Relaxed surfaces of AgI (P63mc)

Miller indices refer to the conventional cell with roughly a = 4.6 Å, c = 7.5 Å. A slab's termination, or an adsorbate's site, needn't be the most stable one. Unless it was free, the lattice is the bulk crystal's, which may come from another functional.

A (10-12) slab (24 Ag and 24 I atoms), relaxed in r2SCAN+rVV10 with the first 24 atoms held:
48
Lattice="9.2319 0 0 0 10.9901 0 0 0 30.857" pbc="T T F"
Ag 0 1.301 11.771
Ag 4.616 1.301 11.771
I 2.308 10.672 11.997
I 6.924 10.672 11.997
Ag 0 5.826 12.686
Ag 4.616 5.826 12.686
I 0 3.238 13.825
I 4.616 3.238 13.825
Ag 2.308 9.383 14.514
Ag 6.924 9.383 14.514
I 0 7.764 14.74
I 4.616 7.764 14.74
Ag 2.308 2.918 15.429
Ag 6.924 2.918 15.429
I 2.308 0.33 16.568
I 6.924 0.33 16.568
Ag 0 6.475 17.257
Ag 4.616 6.475 17.257
I 2.308 4.856 17.483
I 6.924 4.856 17.483
Ag 0 0.01 18.171
Ag 4.616 0.01 18.171
I 0 8.412 19.311
I 4.616 8.412 19.311
I 0 8.423 8.231
I 4.616 8.949 8.205
I 4.616 2.183 9.083
I 0 2.621 9.22
Ag 0 10.873 9.279
Ag 2.349 8.941 9.72
Ag 6.883 8.941 9.72
Ag 2.56 3.564 10.236
Ag 6.672 3.564 10.236
I 2.309 6.161 11.11
I 6.923 6.161 11.11
I 4.616 2.151 20.049
Ag 2.171 3.711 20.105
Ag 7.061 3.711 20.105
I 0 1.91 20.275
Ag 2.295 8.357 21.117
Ag 6.937 8.357 21.117
Ag 0 5.314 21.33
Ag 4.616 10.656 21.4
Ag 0 10.314 21.753
I 2.557 5.677 22.068
I 6.675 5.677 22.068
I 2.407 10.269 23.127
I 6.825 10.269 23.127

A (10-12) slab (24 Ag and 24 I atoms), relaxed in r2SCAN+rVV10 with the first 24 atoms held:
48
Lattice="9.2319 0 0 0 10.9901 0 0 0 30.857" pbc="T T F"
Ag 2.308 8.734 11.546
Ag 6.924 8.734 11.546
I 2.308 6.146 12.686
I 6.924 6.146 12.686
Ag 0 1.301 13.375
Ag 4.616 1.301 13.375
I 2.308 10.672 13.6
I 6.924 10.672 13.6
Ag 0 5.826 14.289
Ag 4.616 5.826 14.289
I 0 3.238 15.429
I 4.616 3.238 15.429
Ag 2.308 9.383 16.117
Ag 6.924 9.383 16.117
I 0 7.764 16.343
I 4.616 7.764 16.343
Ag 2.308 2.918 17.032
Ag 6.924 2.918 17.032
I 2.308 0.33 18.171
I 6.924 0.33 18.171
Ag 0 6.475 18.86
Ag 4.616 6.475 18.86
I 2.308 4.856 19.086
I 6.924 4.856 19.086
I 2.308 0.468 6.961
I 2.308 5.197 7.848
I 6.924 5.37 7.837
Ag 0.049 6.284 9.028
Ag 4.567 6.284 9.028
Ag 0.85 0.675 9.217
Ag 3.766 0.675 9.217
I 4.627 8.951 9.943
I 9.22 8.951 9.943
Ag 6.924 4.466 10.428
Ag 2.308 4.383 10.486
I 4.641 2.658 10.897
I 9.207 2.658 10.897
Ag 4.621 0.463 19.847
Ag 9.227 0.463 19.847
Ag 6.924 7.706 20.094
I 0.158 8.634 20.795
I 4.458 8.634 20.795
Ag 6.924 2.536 20.92
Ag 2.308 6.922 21.663
Ag 2.308 3.986 21.842
I 0.138 2.086 22.037
I 4.478 2.086 22.037
I 2.308 5.642 24.017
